Relaxed structures: P6/mmm FeSn(0001) on P63mc GaN(10-10)

2 cells of FeSn(0001) on 3 of GaN(10-10), with [11-20] along [0001]; the film is strained by +4.2% and −2.0% in the plane and −1.2% along its normal. The learned potential PET-MAD placed the film on the substrate, for up to three pairs of terminations. DFT then relaxed up to 6 Å on each side of the interface, with the rest of the substrate held and the rest of the film rigid, and the same atoms of each slab alone.

The strained slab of P6/mmm FeSn(0001) alone (18 Fe and 18 Sn atoms), relaxed in r2SCAN+rVV10:
36
Lattice="0 5.1828 0 -9.5471 0 0 0 0 25.6" pbc="T T F"
Sn -1.581 0.549 6.756
Sn -6.338 3.132 6.802
Fe -6.364 0.539 7.246
Fe -8.705 1.8 7.175
Fe -3.973 1.829 7.174
Fe -1.66 3.141 7.227
Fe -8.685 4.489 7.202
Fe -3.983 4.454 7.243
Sn -0.022 3.139 9.407
Sn -7.915 0.553 9.471
Sn -4.813 0.555 9.461
Sn -3.147 3.142 9.45
Fe -6.364 0.553 11.693
Sn -1.59 0.553 11.693
Fe -8.751 1.848 11.693
Fe -3.977 1.848 11.693
Sn -6.364 3.144 11.693
Fe -1.59 3.144 11.693
Fe -8.751 4.44 11.693
Fe -3.977 4.44 11.693
Sn -7.955 0.553 13.907
Sn -4.773 0.553 13.907
Sn -3.181 3.144 13.907
Sn 0.001 3.144 13.907
Fe -6.364 0.553 16.12
Sn -1.59 0.553 16.12
Fe -8.751 1.848 16.12
Fe -3.977 1.848 16.12
Sn -6.364 3.144 16.12
Fe -1.59 3.144 16.12
Fe -8.751 4.44 16.12
Fe -3.977 4.44 16.12
Sn -7.955 0.553 18.333
Sn -4.773 0.553 18.333
Sn -3.181 3.144 18.333
Sn 0.001 3.144 18.333

The interface (18 Fe, 42 Ga, 42 N and 18 Sn atoms), relaxed in r2SCAN+rVV10:
120
Lattice="0 5.1828 0 -9.5471 0 0 0 0 44.8" pbc="T T F"
N -6.364 3.224 7.035
N -3.182 3.224 7.035
N 0.001 3.224 7.035
Ga -6.366 5.015 7.299
Ga -3.183 5.015 7.299
Ga -0.001 5.015 7.299
Ga -7.954 2.605 7.84
Ga -4.772 2.605 7.84
Ga -1.59 2.605 7.84
N -7.957 0.658 7.914
N -4.774 0.658 7.914
N -1.592 0.658 7.914
N -7.955 3.223 9.76
N -4.773 3.223 9.76
N -1.59 3.223 9.76
Ga -7.957 5.163 9.814
Ga -4.774 5.163 9.814
Ga -1.592 5.163 9.814
N -6.367 0.646 10.678
N -3.184 0.646 10.678
N -0.002 0.646 10.678
Ga -9.546 2.606 10.668
Ga -6.364 2.606 10.668
Ga -3.181 2.606 10.668
Ga -6.365 0 12.517
Ga -3.182 0 12.517
Ga 0 0 12.517
N -6.365 3.23 12.517
N -3.182 3.23 12.517
N 0 3.23 12.517
N -7.956 0.639 13.435
N -4.774 0.639 13.435
N -1.591 0.639 13.435
Ga -7.956 2.591 13.435
Ga -4.774 2.591 13.435
Ga -1.591 2.591 13.435
Ga -7.956 0 15.272
Ga -4.774 0 15.272
Ga -1.591 0 15.272
N -7.956 3.23 15.272
N -4.774 3.23 15.272
N -1.591 3.23 15.272
N -6.365 0.639 16.191
N -3.182 0.639 16.191
N 0 0.639 16.191
Ga -6.365 2.591 16.191
Ga -3.182 2.591 16.191
Ga 0 2.591 16.191
Ga -6.365 0 18.029
Ga -3.182 0 18.029
Ga 0 0 18.029
N -6.365 3.23 18.029
N -3.182 3.23 18.029
N 0 3.23 18.029
N -7.956 0.639 18.947
N -4.774 0.639 18.947
N -1.591 0.639 18.947
Ga -7.956 2.591 18.947
Ga -4.774 2.591 18.947
Ga -1.591 2.591 18.947
Ga -7.954 0.002 20.787
Ga -4.776 0.002 20.788
Ga -1.592 0.007 20.79
N -7.938 3.233 20.783
N -4.792 3.233 20.783
N -1.591 3.239 20.758
N -9.533 0.643 21.689
N -6.365 0.637 21.733
N -3.197 0.643 21.69
Ga -6.365 2.588 21.714
Ga -3.181 2.587 21.653
Ga -0.002 2.587 21.652
N -3.173 3.253 23.458
N -0.009 3.253 23.457
Ga -6.366 0.006 23.576
Ga -3.137 0.013 23.562
Ga -0.047 0.013 23.56
N -6.365 3.237 23.608
N -1.592 0.651 24.406
Ga -1.591 2.526 24.367
Ga -8.019 2.601 24.415
Ga -4.712 2.6 24.414
N -7.955 0.653 24.476
N -4.777 0.653 24.477
Sn -7.941 0.318 26.636
Sn -4.804 0.316 26.637
Sn -9.54 2.987 26.735
Sn -3.206 2.986 26.738
Fe -6.375 0.38 28.842
Fe -8.758 1.665 28.901
Fe -3.991 1.665 28.901
Sn -6.374 2.967 28.932
Fe -8.769 4.264 28.933
Fe -3.978 4.263 28.936
Sn -1.601 0.383 28.981
Fe -1.601 2.972 28.953
Sn -7.922 0.375 31.151
Sn -4.827 0.375 31.15
Sn -3.149 2.956 31.165
Sn -0.052 2.958 31.165
Fe -6.374 0.367 33.392
Sn -1.601 0.367 33.392
Fe -8.761 1.663 33.392
Fe -3.988 1.663 33.392
Sn -6.374 2.959 33.392
Fe -1.601 2.959 33.392
Fe -8.761 4.254 33.392
Fe -3.988 4.254 33.392
Sn -7.966 0.367 35.605
Sn -4.783 0.367 35.605
Sn -3.192 2.959 35.605
Sn -0.01 2.959 35.605
Fe -6.374 0.367 37.818
Sn -1.601 0.367 37.818
Fe -8.761 1.663 37.818
Fe -3.988 1.663 37.818
Sn -6.374 2.959 37.818
Fe -1.601 2.959 37.818
Fe -8.761 4.254 37.818
Fe -3.988 4.254 37.818

The strained slab of P6/mmm FeSn(0001) alone (18 Fe and 18 Sn atoms), relaxed in r2SCAN+rVV10:
36
Lattice="0 5.1828 0 -9.5471 0 0 0 0 25.6" pbc="T T F"
Sn -7.941 0.368 7.168
Sn -4.813 0.367 7.169
Sn -3.167 2.959 7.168
Sn -0.04 2.959 7.169
Sn -1.603 0.367 9.442
Sn -6.377 2.959 9.442
Fe -6.377 0.367 9.471
Fe -8.764 1.663 9.466
Fe -3.99 1.663 9.465
Fe -1.603 2.959 9.471
Fe -8.764 4.255 9.465
Fe -3.99 4.255 9.466
Sn -7.928 0.367 11.691
Sn -4.824 0.368 11.691
Sn -3.155 2.959 11.691
Sn -0.051 2.96 11.691
Fe -6.375 0.368 13.907
Sn -1.602 0.368 13.907
Fe -8.762 1.664 13.907
Fe -3.988 1.664 13.907
Sn -6.375 2.96 13.907
Fe -1.602 2.96 13.907
Fe -8.762 4.255 13.907
Fe -3.988 4.255 13.907
Sn -7.966 0.368 16.12
Sn -4.784 0.368 16.12
Sn -3.193 2.96 16.12
Sn -0.01 2.96 16.12
Fe -6.375 0.368 18.333
Sn -1.602 0.368 18.333
Fe -8.762 1.664 18.333
Fe -3.988 1.664 18.333
Sn -6.375 2.96 18.333
Fe -1.602 2.96 18.333
Fe -8.762 4.255 18.333
Fe -3.988 4.255 18.333
